Relaxed surfaces of Ge2V2O7 (C2/c)

Miller indices refer to the conventional cell with roughly a = 7.4 Å, b = 8.4 Å, c = 10.1 Å, beta = 110.1°. A slab's termination, or an adsorbate's site, needn't be the most stable one. Unless it was free, the lattice is the bulk crystal's, which may come from another functional.

A (11-1) slab (8 Ge, 28 O and 8 V atoms, net moment 2 μB), relaxed in r2SCAN:
44
Lattice="5.4743 0 0 2.4775 9.8185 0 0 0 25.1137" pbc="T T F"
Ge 2.751 6.314 7.146
O 1.654 4.627 7.456
O 4.08 5.908 8.347
O 7.176 7.415 8.34
O 5.027 2.773 8.73
V 1.028 3.786 8.747
O 0.444 -0.001 9.063
V 7.002 8.691 9.442
O 3.343 0.445 9.515
Ge 3.855 2.097 9.868
O 2.442 3.197 9.882
Ge 4.666 6.204 9.946
O 6.142 5.135 10.02
O 5.216 7.851 10.222
V 4.1 9.441 10.383
O 2.433 8.374 11.071
O 3.613 5.633 11.19
V 2.008 4.722 11.3
O 4.451 2.225 11.502
O 1.593 0.922 11.719
Ge 5.924 1.988 12.42
O 6.712 6.201 12.515
O 1.213 3.579 12.609
Ge 1.991 7.795 12.68
O 6.38 8.915 13.423
O 3.501 7.582 13.539
V 5.958 5.049 13.852
O 5.43 1.397 14.013
O 4.353 4.154 13.972
V 3.844 0.341 14.793
O 2.785 1.962 14.911
O 1.842 4.681 15.116
O 5.528 6.607 15.189
Ge 4.115 7.676 15.173
Ge 3.314 3.619 15.254
O 4.614 9.345 15.482
V 1.018 1.16 15.583
O 4.801 0.078 16.095
O 2.932 7.126 16.339
V 6.942 6.061 16.378
O 0.765 2.488 16.753
O 3.872 3.939 16.846
O 6.335 5.3 17.689
Ge 5.264 3.422 17.979

A (11-1) slab with OH added as an adsorbate (8 Ge, 1 H, 29 O and 8 V atoms, net moment 1 μB), relaxed in r2SCAN with the first 29 atoms held:
46
Lattice="5.4743 0 0 2.4775 9.8185 0 0 0 25.1137" pbc="T T F"
Ge 2.751 6.314 5.896
O 1.654 4.627 6.206
O 4.08 5.908 7.097
O 7.176 7.415 7.09
O 5.027 2.773 7.48
V 1.028 3.786 7.497
O 0.444 -0.001 7.813
V 7.002 8.691 8.192
O 3.343 0.445 8.265
Ge 3.855 2.097 8.618
O 2.442 3.197 8.632
Ge 4.666 6.204 8.696
O 6.142 5.135 8.77
O 5.216 7.851 8.972
V 4.1 9.441 9.133
O 2.433 8.374 9.821
O 3.613 5.633 9.94
V 2.008 4.722 10.05
O 4.451 2.225 10.252
O 1.593 0.922 10.469
Ge 5.924 1.988 11.17
O 6.712 6.201 11.265
O 1.213 3.579 11.359
Ge 1.991 7.795 11.43
O 6.38 8.915 12.173
O 3.501 7.582 12.289
V 5.958 5.049 12.602
O 4.353 4.154 12.722
O 5.43 1.397 12.763
V 3.873 0.402 13.502
O 1.892 4.78 13.822
O 2.793 2.016 13.892
O 5.555 6.666 13.926
Ge 4.159 7.779 13.88
Ge 3.344 3.691 14.044
O 4.615 9.456 14.044
V 0.962 1.298 14.661
O 4.849 0.148 14.842
O 5.82 2.855 15.025
V 6.999 6.146 15.067
O 2.955 7.236 15.058
O 3.709 4.245 15.652
O 1.56 0.892 16.329
O 6.28 5.408 16.375
Ge 5.198 3.721 16.626
H 0.896 0.469 16.888

A (11-1) slab with OH added as an adsorbate (8 Ge, 1 H, 29 O and 8 V atoms, net moment 1 μB), relaxed in r2SCAN with the first 29 atoms held:
46
Lattice="5.4743 0 0 2.4775 9.8185 0 0 0 25.1137" pbc="T T F"
Ge 2.751 6.314 5.896
O 1.654 4.627 6.206
O 4.08 5.908 7.097
O 7.176 7.415 7.09
O 5.027 2.773 7.48
V 1.028 3.786 7.497
O 0.444 -0.001 7.813
V 7.002 8.691 8.192
O 3.343 0.445 8.265
Ge 3.855 2.097 8.618
O 2.442 3.197 8.632
Ge 4.666 6.204 8.696
O 6.142 5.135 8.77
O 5.216 7.851 8.972
V 4.1 9.441 9.133
O 2.433 8.374 9.821
O 3.613 5.633 9.94
V 2.008 4.722 10.05
O 4.451 2.225 10.252
O 1.593 0.922 10.469
Ge 5.924 1.988 11.17
O 6.712 6.201 11.265
O 1.213 3.579 11.359
Ge 1.991 7.795 11.43
O 6.38 8.915 12.173
O 3.501 7.582 12.289
V 5.958 5.049 12.602
O 4.353 4.154 12.722
O 5.43 1.397 12.763
V 3.802 0.337 13.5
O 2.699 1.942 13.55
Ge 3.231 3.648 13.936
O 1.806 4.703 13.883
O 5.457 6.547 13.904
Ge 4.06 7.638 13.966
O 4.563 9.367 14.173
V 1.009 1.151 14.33
O 4.829 0.12 14.788
O 2.861 7.071 15.059
V 6.687 6.243 15.317
O 3.886 3.638 15.527
O 0.909 2.216 15.57
O 5.915 7.68 16.132
O 6.266 4.962 16.359
H 6.513 8.287 16.581
Ge 5.218 3.451 16.762

A (11-1) slab (8 Ge, 28 O and 8 V atoms), relaxed in r2SCAN with the first 29 atoms held:
44
Lattice="5.4743 0 0 2.4775 9.8185 0 0 0 25.1137" pbc="T T F"
Ge 2.751 6.314 5.896
O 1.654 4.627 6.206
O 4.08 5.908 7.097
O 7.176 7.415 7.09
O 5.027 2.773 7.48
V 1.028 3.786 7.497
O 0.444 -0.001 7.813
V 7.002 8.691 8.192
O 3.343 0.445 8.265
Ge 3.855 2.097 8.618
O 2.442 3.197 8.632
Ge 4.666 6.204 8.696
O 6.142 5.135 8.77
O 5.216 7.851 8.972
V 4.1 9.441 9.133
O 2.433 8.374 9.821
O 3.613 5.633 9.94
V 2.008 4.722 10.05
O 4.451 2.225 10.252
O 1.593 0.922 10.469
Ge 5.924 1.988 11.17
O 6.712 6.201 11.265
O 1.213 3.579 11.359
Ge 1.991 7.795 11.43
O 6.38 8.915 12.173
O 3.501 7.582 12.289
V 5.958 5.049 12.602
O 4.353 4.154 12.722
O 5.43 1.397 12.763
V 3.803 0.375 13.506
O 2.694 1.964 13.66
O 1.826 4.674 13.866
Ge 4.075 7.707 13.935
Ge 3.284 3.589 13.96
O 5.493 6.615 13.959
O 4.54 9.367 14.306
V 0.868 1.113 14.401
O 4.957 0.012 14.857
V 6.902 6.041 15.107
O 2.901 7.054 15.083
O 0.715 2.424 15.471
O 3.836 3.899 15.568
O 6.276 5.212 16.403
Ge 5.203 3.497 16.725

A (11-1) slab (8 Ge, 28 O and 8 V atoms, net moment 2 μB), relaxed in HSE06+D4 with the first 29 atoms held:
44
Lattice="5.4743 0 0 2.4775 9.8185 0 0 0 25.1137" pbc="T T F"
Ge 2.751 6.314 5.896
O 1.654 4.627 6.206
O 4.08 5.908 7.097
O 7.176 7.415 7.09
O 5.027 2.773 7.48
V 1.028 3.786 7.497
O 0.444 -0.001 7.813
V 7.002 8.691 8.192
O 3.343 0.445 8.265
Ge 3.855 2.097 8.618
O 2.442 3.197 8.632
Ge 4.666 6.204 8.696
O 6.142 5.135 8.77
O 5.216 7.851 8.972
V 4.1 9.441 9.133
O 2.433 8.374 9.821
O 3.613 5.633 9.94
V 2.008 4.722 10.05
O 4.451 2.225 10.252
O 1.593 0.922 10.469
Ge 5.924 1.988 11.17
O 6.712 6.201 11.265
O 1.213 3.579 11.359
Ge 1.991 7.795 11.43
O 6.38 8.915 12.173
O 3.501 7.582 12.289
V 5.958 5.049 12.602
O 4.353 4.154 12.722
O 5.43 1.397 12.763
V 3.844 0.354 13.518
O 2.782 1.965 13.644
O 1.843 4.699 13.866
O 5.557 6.611 13.93
Ge 4.152 7.68 13.901
Ge 3.297 3.623 13.979
O 4.625 9.355 14.195
V 1.026 1.159 14.322
O 4.782 0.095 14.81
V 6.98 6.096 15.127
O 2.974 7.143 15.062
O 0.754 2.476 15.501
O 3.857 3.907 15.575
O 6.382 5.407 16.443
Ge 5.23 3.381 16.704

A (11-1) slab with OH added as an adsorbate (8 Ge, 1 H, 29 O and 8 V atoms, net moment 1 μB), relaxed in HSE06+D4 with the first 29 atoms held:
46
Lattice="5.4743 0 0 2.4775 9.8185 0 0 0 25.1137" pbc="T T F"
Ge 2.751 6.314 5.896
O 1.654 4.627 6.206
O 4.08 5.908 7.097
O 7.176 7.415 7.09
O 5.027 2.773 7.48
V 1.028 3.786 7.497
O 0.444 -0.001 7.813
V 7.002 8.691 8.192
O 3.343 0.445 8.265
Ge 3.855 2.097 8.618
O 2.442 3.197 8.632
Ge 4.666 6.204 8.696
O 6.142 5.135 8.77
O 5.216 7.851 8.972
V 4.1 9.441 9.133
O 2.433 8.374 9.821
O 3.613 5.633 9.94
V 2.008 4.722 10.05
O 4.451 2.225 10.252
O 1.593 0.922 10.469
Ge 5.924 1.988 11.17
O 6.712 6.201 11.265
O 1.213 3.579 11.359
Ge 1.991 7.795 11.43
O 6.38 8.915 12.173
O 3.501 7.582 12.289
V 5.958 5.049 12.602
O 4.353 4.154 12.722
O 5.43 1.397 12.763
V 3.81 0.339 13.485
O 2.705 1.934 13.554
Ge 3.224 3.645 13.915
O 1.809 4.7 13.87
O 5.473 6.554 13.9
Ge 4.077 7.638 13.95
O 4.574 9.362 14.154
V 1.018 1.138 14.316
O 4.828 0.11 14.748
O 2.882 7.054 15.033
V 6.708 6.255 15.302
O 3.882 3.647 15.505
O 0.911 2.165 15.553
O 5.95 7.68 16.127
O 6.268 4.981 16.323
H 6.536 8.255 16.621
Ge 5.188 3.497 16.755

A (11-1) slab with CO added as an adsorbate (1 C, 16 Ge, 57 O and 16 V atoms), relaxed in r2SCAN+U with the first 28 atoms held:
90
Lattice="-2.9742 9.8086 0 -10.9794 0 0 0 0 25.1145" pbc="T T F"
Ge -8.281 6.37 5.879
Ge -2.792 6.37 5.879
O -9.385 4.484 6.142
O -3.895 4.485 6.143
O -12.378 5.845 7.008
O -6.886 5.847 7.008
O -9.266 7.279 7.107
O -3.777 7.279 7.107
V -10.014 3.736 7.448
V -4.524 3.736 7.449
O -11.485 2.669 7.5
O -5.995 2.669 7.5
O -13.314 9.693 7.752
O -7.824 9.692 7.751
V -9.533 8.622 8.272
V -4.043 8.622 8.272
O -7.675 0.456 8.375
O -2.186 0.456 8.375
O -8.596 3.193 8.643
O -3.106 3.194 8.644
Ge -11.824 6.167 8.604
Ge -6.333 6.167 8.604
Ge -7.181 2.13 8.664
Ge -1.691 2.13 8.664
O -10.355 5.104 8.74
O -4.864 5.104 8.741
O -11.306 7.828 8.947
O -5.816 7.828 8.948
V -12.365 9.453 9.063
V -6.874 9.455 9.061
O -7.379 5.641 9.88
O -1.887 5.639 9.881
O -8.468 8.414 9.853
O -2.981 8.418 9.86
V -8.988 4.744 10.014
V -3.498 4.747 10.022
O -1.078 2.248 10.299
O -6.56 2.262 10.295
O -9.459 0.897 10.42
O -3.97 0.901 10.416
Ge -10.553 2.013 11.16
Ge -5.058 2.022 11.161
O -9.756 3.579 11.345
O -9.695 6.226 11.268
O -4.199 6.23 11.283
O -4.247 3.581 11.362
Ge -8.911 7.798 11.446
Ge -3.399 7.796 11.461
O -10.008 8.921 12.169
O -4.489 8.917 12.21
O -12.867 7.568 12.31
O -7.413 7.583 12.323
V -10.451 5.059 12.607
V -4.94 5.065 12.634
O -10.977 1.399 12.761
O -5.487 1.384 12.75
O -12.064 4.185 12.777
O -6.55 4.157 12.754
V -7.084 0.343 13.544
V -1.591 0.377 13.55
O -8.132 1.972 13.66
O -2.654 2.005 13.673
O -9.073 4.699 13.876
O -3.584 4.778 13.934
Ge -12.254 7.654 13.948
Ge -7.61 3.63 14.015
Ge -2.152 3.678 14.049
O -10.814 6.623 13.961
O -5.394 6.61 13.985
Ge -6.797 7.689 13.951
O -11.767 9.337 14.24
V -9.9 1.175 14.338
V -4.419 1.182 14.329
O -6.271 9.353 14.255
O -6.12 0.091 14.844
O -0.646 0.126 14.868
O -7.955 7.145 15.142
O -2.43 7.098 15.113
V -9.42 6.064 15.17
V -4.031 6.175 15.269
O -10.128 2.5 15.528
O -4.694 2.494 15.517
O -7.066 3.942 15.617
O -1.554 3.898 15.646
O -4.544 5.209 16.488
O -10.055 5.315 16.472
C -4.561 7.878 16.622
Ge -11.128 3.404 16.75
Ge -5.692 3.377 16.745
O -4.753 8.621 17.441
